Relaxed structures: P-3m1 Sm2O2Se(01-11) on P63/m Si3N4(10-10)

3 cells of Sm2O2Se(01-11) on 4 of Si3N4(10-10), with [10-1-1] along [1-216]; the film is strained by −1.4% and −1.6% in the plane and +1.2% along its normal. The learned potential PET-MAD placed the film on the substrate, for up to three pairs of terminations. DFT then relaxed up to 6 Å on each side of the interface, with the rest of the substrate held and the rest of the film rigid, and the same atoms of each slab alone.

The interface (96 N, 36 O, 18 Se, 72 Si and 36 Sm atoms), relaxed in r2SCAN+rVV10:
258
Lattice="5.8054 7.5971 0 -5.8054 7.5971 0 0 0 50.4" pbc="T T F"
N -0.723 3.792 7.275
N 2.179 3.792 7.275
N -0.723 11.389 7.275
N 2.18 11.389 7.275
N -3.63 6.566 7.393
N -0.727 6.566 7.393
N 2.175 6.566 7.393
N -0.727 14.164 7.393
Si -5.082 7.366 7.454
Si -2.179 7.366 7.454
Si 0.724 7.366 7.454
Si 3.627 7.366 7.454
N 0.725 1.39 7.576
N -2.178 8.987 7.576
N 0.725 8.987 7.576
N 3.628 8.987 7.576
Si -0.726 2.332 7.981
Si -3.629 9.929 7.981
Si -0.726 9.929 7.981
Si 2.177 9.929 7.981
Si -3.628 5.009 8.348
Si -0.725 5.009 8.348
Si 2.178 5.009 8.348
Si -0.725 12.606 8.348
N -2.177 5.274 9.304
N 0.726 5.274 9.304
N 3.629 5.274 9.304
N 0.726 12.871 9.304
N -0.725 2.349 9.737
N -3.628 9.946 9.737
N -0.725 9.946 9.737
N 2.177 9.946 9.737
Si 0.726 2.409 10.68
Si -2.177 10.006 10.68
Si 0.726 10.006 10.68
Si 3.629 10.006 10.68
Si -2.179 5.399 11.04
Si 0.724 5.399 11.04
Si 3.627 5.399 11.04
Si 0.724 12.996 11.04
N -3.63 6.233 11.482
N -0.728 6.233 11.482
N 2.175 6.233 11.482
N -0.728 13.831 11.482
N 0.725 1.015 11.699
N -2.177 3.803 11.704
N 0.725 3.803 11.704
N -2.177 8.612 11.699
N 0.725 8.612 11.699
N 3.628 8.612 11.699
N -2.177 11.4 11.704
N 0.725 11.4 11.704
Si -3.628 7.812 12.191
Si -0.726 7.812 12.191
Si 2.177 7.812 12.191
Si 5.08 7.812 12.191
Si -2.177 3.583 13.427
Si 0.726 3.583 13.427
Si -2.177 11.18 13.427
Si 0.726 11.18 13.427
N -0.726 2.776 13.926
N -3.628 7.597 13.905
N -0.726 7.597 13.905
N 2.177 7.597 13.905
N 5.08 7.597 13.905
N -3.628 10.373 13.926
N -0.726 10.373 13.926
N 2.177 10.373 13.926
N -2.177 5.169 14.127
N 0.726 5.169 14.127
N 3.628 5.169 14.127
N 0.726 12.766 14.127
Si -3.628 6.005 14.576
Si -0.726 6.005 14.576
Si 2.177 6.005 14.576
Si -0.726 13.602 14.576
Si -0.726 1.377 14.949
Si -3.628 8.974 14.949
Si -0.726 8.974 14.949
Si 2.177 8.974 14.949
N 0.726 1.406 15.898
N -2.177 9.003 15.898
N 0.726 9.003 15.898
N 3.628 9.003 15.898
N -3.628 6.191 16.3
N -0.726 6.191 16.3
N 2.177 6.191 16.3
N -0.726 13.788 16.3
Si -2.177 6.22 17.248
Si 0.726 6.22 17.248
Si 3.628 6.22 17.248
Si 0.726 13.817 17.248
Si 0.726 1.592 17.621
Si -2.177 9.189 17.621
Si 0.726 9.189 17.621
Si 3.628 9.189 17.621
N -0.726 2.428 18.07
N -3.628 10.025 18.07
N -0.726 10.025 18.07
N 2.177 10.025 18.07
N -2.177 4.821 18.271
N 0.726 4.821 18.271
N 3.628 4.821 18.271
N -5.08 7.597 18.292
N -2.177 7.597 18.292
N 0.726 7.597 18.292
N 3.628 7.597 18.292
N 0.726 12.418 18.271
Si -0.726 4.014 18.77
Si 2.177 4.014 18.77
Si -0.726 11.611 18.77
Si 2.177 11.611 18.77
Si -5.08 7.382 20.006
Si -2.177 7.382 20.006
Si 0.726 7.382 20.006
Si 3.628 7.382 20.006
N -0.734 3.83 20.475
N 2.177 3.841 20.459
N 2.177 6.587 20.545
N -0.717 11.427 20.475
N 2.177 11.407 20.492
N 0.721 1.394 20.649
N -3.628 6.588 20.581
N -0.731 6.585 20.551
N -2.172 8.991 20.649
N 0.729 8.983 20.647
N 3.625 8.983 20.647
N -0.72 14.182 20.551
Si -0.741 2.227 21.091
Si -3.628 9.839 21.051
Si -0.71 9.824 21.091
Si 2.177 9.799 21.126
Si -3.629 5.144 21.592
Si -0.729 5.17 21.584
Si 2.177 5.175 21.574
Si -0.722 12.767 21.584
N 0.723 5.169 22.535
N 3.631 5.169 22.536
N -2.184 5.179 22.581
N 0.732 12.776 22.581
N -3.628 10.121 22.735
N -0.767 2.475 22.784
N 2.177 9.949 22.836
N -0.684 10.073 22.783
Si 0.723 2.431 23.647
Si -2.174 10.028 23.647
Si 0.722 9.932 23.781
Si 3.632 9.932 23.781
Si -3.628 7.469 24.019
N -5.059 8.281 23.996
N -2.198 8.281 23.996
Si 0.733 5.093 24.307
Si 3.621 5.093 24.307
Si -2.145 5.014 24.376
Si 0.694 12.611 24.376
N 0.661 8.316 24.467
N 3.693 8.317 24.467
N 2.177 5.973 24.738
N -3.628 5.969 24.791
N -0.72 5.951 24.798
N -0.731 13.547 24.798
N 0.701 3.505 24.934
Si -0.867 7.65 24.887
Si 5.221 7.649 24.887
N -2.152 11.103 24.935
N -2.21 3.469 25.034
Si 2.177 7.654 24.994
N 0.759 11.066 25.034
O -0.047 0.518 26.4
O -1.405 8.115 26.4
O 2.176 8.076 26.604
Sm 0.184 2.863 27.238
Sm -1.637 10.46 27.238
Sm 2.177 10.512 27.189
Sm -3.629 7.219 27.429
Sm 0.289 7.202 27.711
Sm 4.064 7.202 27.711
Se 2.177 5.021 27.798
Se -1.715 5.104 27.786
Se 0.263 12.7 27.786
O -3.629 9.387 28.007
O 0.274 9.402 28.314
O 4.078 9.402 28.313
O -3.629 7.019 29.689
O 0.238 6.948 29.893
O 4.115 6.949 29.892
Se 0.236 3.658 30.619
Sm -1.726 5.922 30.597
Sm 2.177 5.894 30.636
Se -1.688 11.255 30.619
Sm 0.274 13.519 30.597
Sm -3.629 9.057 30.742
Se 2.176 11.275 30.655
Sm 0.245 9.077 30.775
Sm 4.108 9.077 30.775
O 0.278 0.422 31.585
O -1.73 8.019 31.585
O 2.177 8.026 31.602
O -1.694 5.456 32.853
O 2.177 5.456 32.853
O 0.241 13.053 32.853
Sm 0.241 4.438 33.629
Sm -1.694 12.035 33.629
Sm 2.176 12.035 33.629
Se -3.628 9.781 33.762
Se 0.242 9.781 33.762
Se 4.112 9.781 33.762
Sm -5.564 7.527 33.894
Sm -1.694 7.527 33.894
Sm 2.176 7.527 33.894
O -3.629 6.509 34.669
O 0.241 6.509 34.669
O 4.112 6.509 34.669
O 0.241 3.982 35.944
O -1.694 11.579 35.944
O 2.177 11.579 35.944
Sm -1.694 2.964 36.719
Sm 2.176 2.964 36.719
Sm 0.241 10.561 36.719
Se 0.242 0.71 36.852
Se -1.693 8.307 36.852
Se 2.177 8.307 36.852
Sm -3.629 6.053 36.984
Sm 0.241 6.053 36.984
Sm 4.112 6.053 36.984
O -1.694 5.034 37.76
O 2.176 5.034 37.76
O 0.241 12.632 37.76
O -1.692 2.528 38.949
O -3.627 10.125 38.949
O 0.243 10.125 38.949
Sm 0.243 1.547 39.646
Sm -1.692 9.144 39.646
Sm 2.178 9.144 39.646
Se -3.629 6.849 39.781
Se 0.241 6.849 39.781
Se 4.111 6.849 39.781
Sm -1.694 4.578 39.991
Sm 2.176 4.578 39.991
Sm 0.241 12.175 39.991
O 0.243 3.581 40.691
O -1.692 11.178 40.691
O 2.178 11.178 40.691
O 0.24 1.017 41.798
O -1.695 8.614 41.798
O 2.175 8.614 41.798
Sm -3.631 7.671 42.512
Sm 0.239 7.671 42.512
Sm 4.11 7.671 42.512
Sm 0.24 3.033 42.874
Sm -1.695 10.63 42.874
Sm 2.175 10.63 42.874
Se -1.693 5.431 42.984
Se 2.177 5.431 42.984
Se 0.242 13.028 42.984
O -3.629 9.659 43.432
O 0.241 9.659 43.432
O 4.111 9.659 43.432

The strained slab of P-3m1 Sm2O2Se(01-11) alone (36 O, 18 Se and 36 Sm atoms), relaxed in r2SCAN+rVV10:
90
Lattice="5.8054 7.5971 0 -5.8054 7.5971 0 0 0 30.24" pbc="T T F"
O 0.241 0.969 6.686
O -1.694 8.566 6.686
O 2.176 8.566 6.686
Se -1.694 5.186 7.205
Se 2.176 5.186 7.205
Se 0.241 12.784 7.205
Sm -3.629 7.546 7.294
Sm 0.241 7.546 7.294
Sm 4.111 7.546 7.294
Sm 0.241 2.971 7.678
Sm -1.694 10.568 7.678
Sm 2.176 10.568 7.678
O -3.63 9.576 8.447
O 0.241 9.576 8.447
O 4.111 9.576 8.447
O -3.629 6.993 9.562
O 0.241 6.993 9.562
O 4.111 6.993 9.562
Sm -1.694 5.969 10.32
Sm 2.176 5.969 10.32
Sm 0.241 13.566 10.32
Se 0.241 3.724 10.524
Se -1.694 11.321 10.524
Se 2.176 11.321 10.524
Sm -3.629 9.048 10.67
Sm 0.241 9.048 10.67
Sm 4.111 9.048 10.67
O 0.241 0.421 11.409
O -1.694 8.018 11.409
O 2.176 8.018 11.409
O -1.694 5.508 12.666
O 2.176 5.508 12.666
O 0.241 13.105 12.666
Sm 0.241 4.49 13.442
Sm -1.694 12.087 13.442
Sm 2.176 12.087 13.442
Se -1.694 2.236 13.575
Se -3.629 9.833 13.575
Se 0.241 9.833 13.575
Sm -5.565 7.579 13.707
Sm -1.694 7.579 13.707
Sm 2.176 7.579 13.707
O -3.629 6.561 14.482
O 0.241 6.561 14.482
O 4.111 6.561 14.482
O 0.241 4.034 15.757
O -1.694 11.631 15.757
O 2.176 11.631 15.757
Sm -1.694 3.016 16.532
Sm 2.176 3.016 16.532
Sm 0.241 10.613 16.532
Se 0.241 0.761 16.665
Se -1.694 8.358 16.665
Se 2.176 8.358 16.665
Sm -3.629 6.104 16.797
Sm 0.241 6.104 16.797
Sm 4.111 6.104 16.797
O -1.694 5.086 17.573
O 2.176 5.086 17.573
O 0.241 12.683 17.573
O -1.693 2.58 18.762
O -3.628 10.177 18.762
O 0.243 10.177 18.762
Sm 0.242 1.599 19.459
Sm -1.693 9.196 19.459
Sm 2.178 9.196 19.459
Se -3.63 6.901 19.594
Se 0.24 6.901 19.594
Se 4.111 6.901 19.594
Sm -1.694 4.63 19.804
Sm 2.176 4.63 19.804
Sm 0.241 12.227 19.804
O 0.242 3.633 20.504
O -1.693 11.23 20.504
O 2.177 11.23 20.504
O 0.239 1.069 21.611
O -1.696 8.666 21.611
O 2.175 8.666 21.611
Sm -3.631 7.723 22.325
Sm 0.239 7.723 22.325
Sm 4.109 7.723 22.325
Sm 0.239 3.085 22.687
Sm -1.696 10.682 22.687
Sm 2.175 10.682 22.687
Se -1.694 5.483 22.797
Se 2.177 5.483 22.797
Se 0.241 13.08 22.797
O -3.63 9.711 23.245
O 0.241 9.711 23.245
O 4.111 9.711 23.245
